Relaxed structures from a DFT study of Sn at the Σ5 (210)[001] symmetric tilt grain boundary in fcc Ir

They can include metastable forms and reference structures, such as a clean host or a free molecule. Learned potentials proposed many of the starting structures, and made any amorphous part.

A periodic cell (Ir149Sn), relaxed in r2SCAN with the first 25 atoms held:
150
Lattice="9.6125 4.2988 0 0 8.5976 0 0 0 26.6006" pbc="T T T"
Ir 0 0.479 1.174
Ir 1.923 4.778 1.174
Ir 5.767 4.778 1.174
Ir 3.845 9.077 1.174
Ir 7.69 9.077 1.174
Ir 0 3.017 1.84
Ir 3.845 3.017 1.84
Ir 1.923 7.316 1.84
Ir 5.767 7.316 1.84
Ir 7.69 11.615 1.84
Ir 0 2.996 24.702
Ir 3.845 2.996 24.702
Ir 1.923 7.295 24.702
Ir 5.767 7.295 24.702
Ir 7.69 11.594 24.702
Ir 0 0.45 25.368
Ir 1.923 4.749 25.368
Ir 5.767 4.749 25.368
Ir 3.845 9.048 25.368
Ir 7.69 9.048 25.368
Ir 1.922 2.208 26.577
Ir 0 6.507 26.577
Ir 3.845 6.507 26.577
Ir 7.69 6.507 26.577
Ir 5.767 10.806 26.577
Ir 1.922 1.294 2.746
Ir 0 5.594 2.745
Ir 3.845 5.594 2.745
Ir 7.69 5.594 2.744
Ir 5.767 9.893 2.745
Ir 1.922 3.849 3.64
Ir 5.768 3.849 3.639
Ir 0 8.148 3.641
Ir 3.845 8.148 3.641
Ir 7.69 8.148 3.639
Ir 0 2.146 4.448
Ir 3.845 2.146 4.448
Ir 1.922 6.444 4.449
Ir 5.767 6.444 4.448
Ir 7.689 10.743 4.448
Ir 0 4.718 5.318
Ir 3.844 4.718 5.318
Ir 7.689 4.717 5.32
Ir 1.922 9.016 5.32
Ir 5.767 9.015 5.32
Ir 1.922 2.997 6.222
Ir 5.767 2.997 6.221
Ir 0.001 7.295 6.223
Ir 3.844 7.296 6.223
Ir 7.69 7.296 6.22
Ir 0 1.286 7.003
Ir 1.922 5.583 7.006
Ir 5.766 5.585 7.002
Ir 3.844 9.884 7.003
Ir 7.69 9.884 7.002
Ir 3.846 3.864 7.902
Ir 7.689 3.864 7.902
Ir 1.923 8.164 7.903
Ir 5.769 8.163 7.902
Ir 9.611 8.163 7.902
Ir 1.922 2.139 8.775
Ir 3.846 6.437 8.779
Ir 7.687 6.435 8.771
Ir 5.769 10.734 8.771
Ir 9.611 10.735 8.779
Ir 0.001 0.433 9.583
Ir 1.922 4.741 9.571
Ir 5.766 4.734 9.585
Ir 3.844 9.03 9.583
Ir 7.691 9.033 9.585
Ir 3.859 2.981 10.48
Ir 1.922 7.28 10.483
Ir 5.769 7.294 10.476
Ir 9.598 7.28 10.48
Ir 7.688 11.593 10.476
Ir 1.922 1.26 11.385
Ir 3.846 5.568 11.395
Ir 7.683 5.572 11.38
Ir 5.774 9.87 11.381
Ir 9.61 9.867 11.396
Ir 1.923 3.777 12.007
Ir 5.77 3.814 12.058
Ir 3.85 8.1 12.052
Ir 7.687 8.113 12.058
Ir 9.607 12.4 12.052
Ir 3.885 2.049 13.199
Ir 9.572 6.347 13.199
Ir 1.923 6.445 13.214
Ir 5.778 6.381 13.231
Ir 7.678 10.681 13.234
Sn 1.923 3.93 14.469
Ir 5.772 3.861 14.465
Ir 3.861 8.169 14.469
Ir 7.687 8.16 14.466
Ir 9.597 12.468 14.469
Ir 7.683 5.614 15.129
Ir 5.776 9.912 15.129
Ir 1.923 1.254 15.18
Ir 3.923 5.653 15.166
Ir 9.537 9.951 15.167
Ir 1.923 7.306 16.045
Ir 3.875 3.009 16.057
Ir 9.584 7.308 16.057
Ir 5.787 7.357 16.074
Ir 7.671 11.656 16.074
Ir 5.766 4.765 16.946
Ir 7.691 9.064 16.946
Ir 0.001 0.473 16.952
Ir 1.923 4.792 16.989
Ir 3.845 9.071 16.952
Ir 1.923 2.176 17.74
Ir 3.853 6.471 17.76
Ir 7.678 6.462 17.782
Ir 5.78 10.76 17.782
Ir 9.604 10.77 17.76
Ir 0.003 3.89 18.634
Ir 3.843 3.889 18.634
Ir 7.694 3.894 18.642
Ir 1.923 8.19 18.632
Ir 5.765 8.193 18.642
Ir 0.002 1.306 19.537
Ir 1.922 5.608 19.548
Ir 5.771 5.608 19.529
Ir 3.842 9.903 19.538
Ir 7.686 9.908 19.529
Ir 1.923 3.012 20.312
Ir 5.766 3.011 20.322
Ir 0.003 7.309 20.32
Ir 3.844 7.309 20.319
Ir 7.693 7.31 20.322
Ir 3.848 4.721 21.218
Ir 7.69 4.722 21.22
Ir 1.922 9.021 21.218
Ir 5.767 9.021 21.22
Ir 9.609 9.021 21.218
Ir 0 2.144 22.091
Ir 3.845 2.144 22.091
Ir 1.923 6.44 22.088
Ir 5.766 6.441 22.093
Ir 7.691 10.741 22.092
Ir 1.922 3.837 22.904
Ir 5.768 3.842 22.897
Ir 0.001 8.14 22.901
Ir 3.845 8.139 22.901
Ir 7.689 8.141 22.898
Ir 1.922 1.281 23.794
Ir 0.001 5.581 23.794
Ir 3.844 5.581 23.794
Ir 7.689 5.582 23.795
Ir 5.767 9.88 23.795

A periodic cell (Ir149Sn), relaxed in r2SCAN with the first 25 atoms held:
150
Lattice="9.6125 4.2988 0 0 8.5976 0 0 0 26.6006" pbc="T T T"
Ir 0 0.479 1.174
Ir 1.923 4.778 1.174
Ir 5.767 4.778 1.174
Ir 3.845 9.077 1.174
Ir 7.69 9.077 1.174
Ir 0 3.017 1.84
Ir 3.845 3.017 1.84
Ir 1.923 7.316 1.84
Ir 5.767 7.316 1.84
Ir 7.69 11.615 1.84
Ir 0 2.996 24.702
Ir 3.845 2.996 24.702
Ir 1.923 7.295 24.702
Ir 5.767 7.295 24.702
Ir 7.69 11.594 24.702
Ir 0 0.45 25.368
Ir 1.923 4.749 25.368
Ir 5.767 4.749 25.368
Ir 3.845 9.048 25.368
Ir 7.69 9.048 25.368
Ir 1.922 2.208 26.577
Ir 0 6.507 26.577
Ir 3.845 6.507 26.577
Ir 7.69 6.507 26.577
Ir 5.767 10.806 26.577
Ir 1.922 1.302 2.746
Ir 0 5.601 2.744
Ir 7.689 5.601 2.744
Ir 5.767 9.899 2.747
Ir 3.844 5.598 2.754
Ir 1.918 3.86 3.638
Ir 5.771 3.86 3.638
Ir 0.001 8.16 3.639
Ir 3.845 8.161 3.642
Ir 7.688 8.16 3.639
Ir -0.001 2.161 4.444
Ir 3.844 2.164 4.45
Ir 1.92 6.461 4.447
Ir 5.769 6.461 4.447
Ir 7.689 10.759 4.445
Ir 3.844 4.743 5.304
Ir 7.692 4.741 5.327
Ir 1.921 9.035 5.325
Ir 5.766 9.035 5.326
Ir 9.608 9.039 5.327
Ir 1.92 3.025 6.219
Ir 5.768 3.024 6.219
Ir 0 7.323 6.219
Ir 3.844 7.323 6.227
Ir 7.688 7.323 6.219
Ir 1.922 5.613 7
Ir 5.766 5.613 7.001
Ir 9.605 5.612 6.997
Ir 3.844 9.922 7.007
Ir 7.696 9.91 6.997
Ir 3.843 3.913 7.888
Ir 7.692 3.896 7.908
Ir 1.923 8.194 7.913
Ir 5.765 8.194 7.913
Ir 9.608 8.195 7.909
Ir 1.896 2.166 8.751
Ir 3.843 6.452 8.788
Ir 7.696 6.487 8.775
Ir 5.79 10.764 8.751
Ir 9.603 10.787 8.775
Ir 1.903 4.795 9.582
Ir 5.782 4.795 9.583
Ir 9.608 4.775 9.594
Ir 3.844 9.046 9.586
Ir 7.691 9.073 9.595
Ir 0.012 3.027 10.476
Ir 1.919 7.339 10.495
Ir 5.767 7.339 10.496
Ir 7.674 11.626 10.475
Sn 3.842 2.998 10.592
Ir 1.864 1.294 11.441
Ir 7.698 5.609 11.39
Ir 3.842 5.674 11.429
Ir 5.821 9.892 11.44
Ir 9.599 9.909 11.389
Ir 1.845 3.893 12.1
Ir 5.839 3.89 12.099
Ir 7.71 8.136 12.073
Ir 3.843 8.207 12.084
Ir 9.588 12.434 12.073
Ir 1.916 6.398 13.293
Ir 5.771 6.397 13.293
Ir 9.594 6.39 13.281
Ir 7.705 10.688 13.283
Ir 3.844 2.045 13.41
Ir 1.936 3.793 14.496
Ir 5.753 3.794 14.496
Ir 3.845 8.086 14.492
Ir 7.691 8.11 14.485
Ir 9.611 12.408 14.484
Ir 3.845 5.561 15.149
Ir 1.907 1.264 15.161
Ir 0.005 5.567 15.151
Ir 7.683 5.568 15.151
Ir 5.781 9.862 15.161
Ir 3.844 2.974 16.056
Ir 1.918 7.284 16.057
Ir 5.771 7.284 16.057
Ir 9.608 7.288 16.061
Ir 7.692 11.587 16.061
Ir 1.924 4.726 16.954
Ir 5.764 4.725 16.954
Ir 9.607 4.725 16.956
Ir 3.844 9.022 16.957
Ir 7.694 9.023 16.956
Ir 1.92 2.128 17.767
Ir 0 6.425 17.763
Ir 3.844 6.428 17.762
Ir 7.688 6.425 17.763
Ir 5.768 10.726 17.767
Ir 0.001 3.854 18.639
Ir 3.845 3.855 18.642
Ir 7.688 3.855 18.639
Ir 1.921 8.154 18.636
Ir 5.768 8.154 18.636
Ir 1.922 5.572 19.536
Ir 5.765 5.572 19.536
Ir 9.61 5.571 19.539
Ir 3.844 9.87 19.536
Ir 7.689 9.87 19.539
Ir 1.923 2.982 20.317
Ir 5.768 2.982 20.317
Ir 0 7.281 20.317
Ir 3.845 7.281 20.315
Ir 7.69 7.281 20.317
Ir 0 4.7 21.22
Ir 3.844 4.702 21.223
Ir 7.688 4.7 21.22
Ir 1.921 8.999 21.219
Ir 5.766 8.999 21.219
Ir 0 2.127 22.093
Ir 3.844 2.127 22.093
Ir 1.922 6.426 22.093
Ir 5.767 6.426 22.093
Ir 7.69 10.724 22.093
Ir 1.921 3.827 22.9
Ir 5.767 3.827 22.9
Ir -0.001 8.127 22.899
Ir 3.845 8.127 22.898
Ir 7.69 8.127 22.899
Ir 1.922 1.273 23.794
Ir 0 5.573 23.794
Ir 3.845 5.572 23.795
Ir 7.689 5.573 23.794
Ir 5.767 9.871 23.794

A periodic cell (Ir149Sn), relaxed in r2SCAN with the first 25 atoms held:
150
Lattice="9.6125 4.2988 0 0 8.5976 0 0 0 26.6006" pbc="T T T"
Ir 0 0.479 1.174
Ir 1.923 4.778 1.174
Ir 5.767 4.778 1.174
Ir 3.845 9.077 1.174
Ir 7.69 9.077 1.174
Ir 0 3.017 1.84
Ir 3.845 3.017 1.84
Ir 1.923 7.316 1.84
Ir 5.767 7.316 1.84
Ir 7.69 11.615 1.84
Ir 0 2.996 24.702
Ir 3.845 2.996 24.702
Ir 1.923 7.295 24.702
Ir 5.767 7.295 24.702
Ir 7.69 11.594 24.702
Ir 0 0.45 25.368
Ir 1.923 4.749 25.368
Ir 5.767 4.749 25.368
Ir 3.845 9.048 25.368
Ir 7.69 9.048 25.368
Ir 1.922 2.208 26.577
Ir 0 6.507 26.577
Ir 3.845 6.507 26.577
Ir 7.69 6.507 26.577
Ir 5.767 10.806 26.577
Ir 1.922 1.299 2.745
Ir 0 5.598 2.745
Ir 3.845 5.599 2.745
Ir 7.689 5.598 2.745
Ir 5.767 9.897 2.745
Ir 1.922 3.857 3.641
Ir 5.767 3.857 3.641
Ir 0 8.155 3.641
Ir 3.845 8.155 3.642
Ir 7.689 8.155 3.641
Ir 0 2.155 4.449
Ir 3.844 2.156 4.446
Ir 1.922 6.454 4.449
Ir 5.767 6.454 4.449
Ir 7.689 10.753 4.449
Ir 3.844 4.729 5.322
Ir 7.69 4.73 5.32
Ir 1.922 9.028 5.322
Ir 5.766 9.028 5.322
Ir 9.611 9.029 5.32
Ir 1.922 3.013 6.224
Ir 5.767 3.013 6.224
Ir -0.001 7.312 6.224
Ir 3.845 7.311 6.224
Ir 7.69 7.312 6.224
Ir 1.921 5.603 7.002
Ir 5.767 5.603 7.002
Ir 9.611 5.603 7.003
Ir 3.844 9.902 7.001
Ir 7.69 9.901 7.003
Ir 0 3.886 7.906
Ir 3.845 3.884 7.905
Ir 7.69 3.885 7.906
Ir 1.923 8.186 7.905
Ir 5.766 8.186 7.905
Ir 1.923 2.161 8.779
Ir -0.001 6.46 8.777
Ir 3.844 6.458 8.78
Ir 7.689 6.46 8.777
Ir 5.765 10.759 8.779
Ir 0.001 0.46 9.585
Ir 1.922 4.76 9.585
Ir 5.766 4.76 9.585
Ir 3.844 9.056 9.588
Ir 7.687 9.058 9.585
Ir 0.001 3.013 10.479
Ir 3.844 3.022 10.483
Ir 1.921 7.315 10.479
Ir 5.767 7.315 10.479
Ir 7.687 11.61 10.479
Ir 1.921 1.298 11.394
Ir 0.001 5.592 11.386
Ir 3.844 5.602 11.394
Ir 7.687 5.592 11.387
Ir 5.766 9.895 11.393
Ir 3.844 8.152 12.043
Ir 1.919 3.841 12.056
Ir 5.769 3.84 12.056
Ir 7.692 8.127 12.05
Ir 9.608 12.426 12.05
Ir 9.598 6.393 13.224
Ir 7.703 10.694 13.222
Ir 3.845 2.095 13.269
Ir 1.913 6.385 13.264
Ir 5.777 6.385 13.264
Ir 3.846 8.117 14.444
Ir 1.908 3.847 14.465
Ir 5.783 3.846 14.465
Ir 7.7 8.139 14.457
Ir 9.604 12.438 14.457
Ir 1.882 1.31 15.082
Ir 3.845 5.609 15.13
Ir 7.711 5.586 15.122
Ir 5.809 9.908 15.081
Ir 9.592 9.886 15.122
Ir 3.845 3.049 16.021
Ir 1.9 7.276 16.018
Ir 5.79 7.276 16.019
Ir 7.697 11.615 16.05
Ir 9.606 7.316 16.05
Ir 0.012 0.451 16.941
Ir 1.915 4.747 16.947
Ir 5.775 4.747 16.946
Ir 7.678 9.049 16.94
Sn 3.845 9.072 16.944
Ir 1.884 2.176 17.762
Ir 3.845 6.404 17.766
Ir 7.694 6.453 17.753
Ir 5.807 10.774 17.762
Ir 9.609 10.751 17.753
Ir 3.845 3.848 18.63
Ir 7.706 3.893 18.637
Ir 1.895 8.15 18.647
Ir 5.797 8.15 18.646
Ir 9.597 8.192 18.638
Ir 0 1.281 19.53
Ir 1.922 5.585 19.534
Ir 5.768 5.585 19.534
Ir 7.689 9.879 19.53
Ir 3.845 9.904 19.564
Ir 1.917 2.997 20.315
Ir 5.775 2.997 20.315
Ir 3.846 7.298 20.304
Ir 7.704 7.287 20.33
Ir 9.6 11.585 20.33
Ir 0.001 4.711 21.223
Ir 3.845 4.71 21.219
Ir 7.688 4.711 21.223
Ir 1.923 9.008 21.218
Ir 5.766 9.007 21.218
Ir 3.845 2.141 22.113
Ir 1.924 6.433 22.09
Ir 5.766 6.434 22.09
Ir 9.611 6.433 22.084
Ir 7.692 10.732 22.084
Ir 1.921 3.835 22.899
Ir 5.769 3.835 22.899
Ir 0.002 8.132 22.902
Ir 3.845 8.135 22.895
Ir 7.689 8.132 22.902
Ir 1.919 1.277 23.794
Ir 3.845 5.578 23.794
Ir 7.691 5.577 23.796
Ir 5.771 9.874 23.794
Ir 9.611 9.876 23.796

A slab (Ir149Sn), relaxed in r2SCAN with the first 25 atoms held:
150
Lattice="9.6125 4.2988 0 0 8.5976 0 0 0 38" pbc="T T F"
Ir 3.841 2.992 17.566
Ir 1.919 7.29 17.566
Ir 5.764 7.291 17.566
Ir 9.609 7.291 17.566
Ir 7.686 11.589 17.566
Ir 1.919 4.738 18.228
Ir 5.764 4.738 18.228
Ir 9.609 4.738 18.228
Ir 3.841 9.037 18.228
Ir 7.686 9.037 18.228
Ir 1.919 2.225 19.44
Ir 3.841 6.523 19.44
Ir 7.686 6.523 19.44
Ir 5.764 10.822 19.44
Ir 9.609 10.822 19.44
Ir 1.919 4.814 20.633
Ir 5.764 4.814 20.633
Ir 9.609 4.814 20.633
Ir 3.841 9.113 20.633
Ir 7.686 9.113 20.633
Ir 3.841 3.043 21.301
Ir 1.919 7.341 21.301
Ir 5.764 7.341 21.301
Ir 9.609 7.341 21.301
Ir 7.686 11.64 21.301
Ir 0.023 2.104 6.528
Ir 1.907 6.415 6.512
Ir 5.781 6.414 6.511
Ir 7.665 10.701 6.529
Ir 0.011 8.136 7.243
Ir 7.674 8.135 7.244
Ir 1.868 3.837 7.278
Ir 5.818 3.835 7.28
Ir 3.844 8.071 7.303
Ir 1.97 1.254 7.986
Ir 3.844 5.482 7.96
Ir 7.691 5.533 7.996
Ir 9.607 9.831 7.995
Ir 5.715 9.852 7.984
Ir 3.842 2.996 8.868
Ir 1.919 7.31 8.936
Ir 5.767 7.31 8.936
Ir 9.59 7.298 8.932
Ir 7.709 11.597 8.931
Ir 0.004 0.43 9.807
Ir 1.927 4.725 9.806
Ir 5.758 4.725 9.806
Ir 3.842 9.046 9.78
Ir 7.681 9.029 9.807
Ir 1.927 2.13 10.599
Ir 3.842 6.423 10.615
Ir 7.691 6.428 10.621
Ir 5.758 10.728 10.599
Ir 9.606 10.728 10.621
Ir 3.842 3.848 11.497
Ir 7.696 3.854 11.482
Ir 1.922 8.147 11.491
Ir 5.762 8.147 11.49
Ir 9.601 8.153 11.482
Ir 1.914 5.56 12.363
Ir 5.768 5.56 12.364
Ir 9.611 5.566 12.374
Ir 3.841 9.866 12.366
Ir 7.684 9.865 12.374
Ir 1.914 2.975 13.165
Ir 5.769 2.975 13.165
Ir 3.842 7.277 13.171
Ir 7.684 7.274 13.175
Ir 9.611 11.573 13.176
Ir 3.842 4.693 14.065
Ir 7.686 4.7 14.086
Ir 1.919 9.001 14.085
Ir 5.764 9.001 14.084
Ir 9.61 8.999 14.086
Ir 3.842 2.117 14.945
Ir 1.919 6.418 14.942
Ir 5.765 6.419 14.942
Ir 9.609 6.419 14.941
Ir 7.687 10.718 14.941
Ir 1.921 3.822 15.749
Ir 5.762 3.822 15.749
Ir 3.842 8.115 15.75
Ir 7.686 8.118 15.752
Ir 9.611 12.417 15.752
Ir 3.841 5.567 16.646
Ir 1.919 1.274 16.657
Ir 7.686 5.57 16.656
Ir 5.762 9.872 16.657
Ir 9.608 9.87 16.656
Ir 1.918 1.322 22.218
Ir 3.841 5.622 22.215
Ir 7.686 5.622 22.216
Ir 5.763 9.92 22.217
Ir 9.609 9.921 22.215
Ir 1.919 3.885 23.096
Ir 5.765 3.884 23.096
Ir 3.842 8.185 23.096
Ir 7.689 8.184 23.099
Ir 9.607 12.483 23.099
Ir 3.841 2.181 23.916
Ir 1.919 6.482 23.915
Ir 5.763 6.482 23.915
Ir 9.607 6.481 23.913
Ir 7.687 10.779 23.913
Ir 0 4.753 24.798
Ir 3.842 4.755 24.792
Ir 7.684 4.753 24.797
Ir 1.917 9.052 24.799
Ir 5.767 9.052 24.799
Ir 1.918 3.037 25.669
Ir 5.764 3.037 25.67
Ir 3.841 7.337 25.676
Ir 7.691 7.338 25.674
Ir 9.604 11.637 25.674
Ir 1.921 5.636 26.492
Ir 5.764 5.636 26.493
Ir 9.607 5.629 26.5
Ir 3.842 9.925 26.495
Ir 7.689 9.927 26.5
Ir 0.007 3.909 27.381
Ir 3.842 3.918 27.354
Ir 7.677 3.91 27.38
Ir 1.917 8.209 27.383
Ir 5.767 8.209 27.383
Ir 1.925 2.205 28.221
Ir 0 6.507 28.219
Ir 3.843 6.506 28.224
Ir 7.686 6.507 28.219
Ir 5.762 10.803 28.221
Ir 1.926 4.792 29.076
Ir 5.757 4.791 29.076
Ir 9.597 4.787 29.062
Ir 3.842 9.079 29.063
Ir 7.698 9.085 29.062
Ir 3.844 3.051 29.937
Ir 0.011 3.014 30.002
Ir 1.92 7.316 30.024
Ir 5.766 7.316 30.024
Ir 7.677 11.612 30.001
Ir 1.892 1.292 30.769
Ir 0 5.606 30.767
Ir 3.843 5.633 30.769
Ir 7.687 5.606 30.767
Ir 5.794 9.89 30.769
Ir 1.918 3.894 31.535
Ir 5.771 3.895 31.535
Ir 3.843 8.193 31.543
Ir 7.715 8.17 31.498
Ir 9.586 12.468 31.499
Sn 3.844 2.155 32.631

A slab (Ir149Sn), relaxed in r2SCAN with the first 25 atoms held:
150
Lattice="9.6125 4.2988 0 0 8.5976 0 0 0 38" pbc="T T F"
Ir 3.841 2.992 17.566
Ir 1.919 7.29 17.566
Ir 5.764 7.291 17.566
Ir 9.609 7.291 17.566
Ir 7.686 11.589 17.566
Ir 1.919 4.738 18.228
Ir 5.764 4.738 18.228
Ir 9.609 4.738 18.228
Ir 3.841 9.037 18.228
Ir 7.686 9.037 18.228
Ir 1.919 2.225 19.44
Ir 3.841 6.523 19.44
Ir 7.686 6.523 19.44
Ir 5.764 10.822 19.44
Ir 9.609 10.822 19.44
Ir 1.919 4.814 20.633
Ir 5.764 4.814 20.633
Ir 9.609 4.814 20.633
Ir 3.841 9.113 20.633
Ir 7.686 9.113 20.633
Ir 3.841 3.043 21.301
Ir 1.919 7.341 21.301
Ir 5.764 7.341 21.301
Ir 9.609 7.341 21.301
Ir 7.686 11.64 21.301
Sn 3.843 2.094 6.142
Ir 1.892 6.422 6.497
Ir 5.795 6.421 6.496
Ir 9.602 6.398 6.511
Ir 7.699 10.696 6.511
Ir 1.874 3.841 7.236
Ir 5.812 3.841 7.237
Ir 7.69 8.127 7.24
Ir 9.608 12.426 7.239
Ir 3.843 8.087 7.262
Ir 1.927 1.241 8.006
Ir 3.843 5.507 7.952
Ir 7.69 5.534 8.008
Ir 5.759 9.839 8.005
Ir 9.607 9.831 8.008
Ir 3.843 3.013 8.913
Ir 1.919 7.311 8.927
Ir 5.768 7.312 8.927
Ir 9.607 7.295 8.928
Ir 7.692 11.593 8.928
Ir 1.932 4.722 9.79
Ir 5.753 4.722 9.791
Ir 9.606 4.723 9.812
Ir 3.843 9.04 9.78
Ir 7.691 9.022 9.813
Ir 1.93 2.13 10.605
Ir 3.843 6.426 10.607
Ir 7.689 6.427 10.621
Ir 5.755 10.727 10.605
Ir 9.608 10.727 10.621
Ir 3.842 3.859 11.518
Ir 7.688 3.852 11.48
Ir 1.922 8.147 11.49
Ir 5.762 8.147 11.489
Ir 9.609 8.151 11.481
Ir 1.914 5.563 12.363
Ir 5.769 5.563 12.363
Ir 9.61 5.564 12.373
Ir 3.841 9.867 12.372
Ir 7.686 9.863 12.373
Ir 1.915 2.975 13.168
Ir 5.769 2.975 13.167
Ir 3.842 7.276 13.168
Ir 7.688 7.275 13.174
Ir 9.609 11.575 13.175
Ir -0.001 4.7 14.085
Ir 3.842 4.697 14.072
Ir 7.684 4.7 14.085
Ir 1.918 9.002 14.085
Ir 5.766 9.002 14.084
Ir 3.842 2.117 14.947
Ir 1.918 6.42 14.941
Ir 5.766 6.42 14.941
Ir 9.608 6.419 14.941
Ir 7.688 10.717 14.941
Ir 3.842 8.115 15.75
Ir 1.919 3.822 15.752
Ir 5.764 3.822 15.752
Ir 7.689 8.119 15.752
Ir 9.608 12.418 15.752
Ir 3.841 5.567 16.646
Ir 1.919 1.274 16.657
Ir 7.685 5.571 16.657
Ir 5.763 9.872 16.657
Ir 9.609 9.87 16.657
Ir 1.919 1.323 22.217
Ir 3.841 5.621 22.216
Ir 7.686 5.621 22.217
Ir 5.763 9.92 22.217
Ir 9.608 9.92 22.217
Ir 1.919 3.885 23.098
Ir 5.765 3.885 23.098
Ir 3.842 8.183 23.098
Ir 7.687 8.183 23.098
Ir 9.61 12.482 23.098
Ir 3.841 2.182 23.914
Ir 1.918 6.481 23.914
Ir 5.763 6.481 23.914
Ir 9.608 6.481 23.914
Ir 7.686 10.779 23.914
Ir 3.842 4.753 24.798
Ir 7.687 4.752 24.798
Ir 1.92 9.051 24.798
Ir 5.765 9.051 24.798
Ir 9.61 9.051 24.798
Ir 1.919 3.038 25.672
Ir 5.764 3.038 25.672
Ir 3.841 7.337 25.672
Ir 7.686 7.337 25.672
Ir 9.609 11.636 25.672
Ir 1.92 5.63 26.498
Ir 5.765 5.63 26.498
Ir 9.61 5.63 26.498
Ir 3.842 9.929 26.498
Ir 7.687 9.929 26.498
Ir 3.842 3.907 27.381
Ir 7.687 3.907 27.381
Ir 1.919 8.205 27.381
Ir 5.764 8.206 27.381
Ir 9.609 8.206 27.381
Ir 1.921 2.207 28.215
Ir 3.843 6.506 28.216
Ir 7.688 6.506 28.215
Ir 5.766 10.805 28.215
Ir 9.611 10.805 28.215
Ir 1.919 4.791 29.068
Ir 5.764 4.791 29.068
Ir 9.609 4.791 29.068
Ir 3.842 9.09 29.068
Ir 7.687 9.089 29.068
Ir -0.001 3.008 30.011
Ir 3.844 3.008 30.011
Ir 1.922 7.307 30.011
Ir 5.766 7.307 30.011
Ir 7.689 11.606 30.011
Ir 1.921 1.307 30.764
Ir 3.843 5.605 30.764
Ir 7.688 5.605 30.764
Ir 5.766 9.904 30.764
Ir 9.611 9.904 30.764
Ir 1.922 3.89 31.499
Ir 5.767 3.89 31.499
Ir 0 8.189 31.499
Ir 3.845 8.189 31.499
Ir 7.69 8.189 31.499
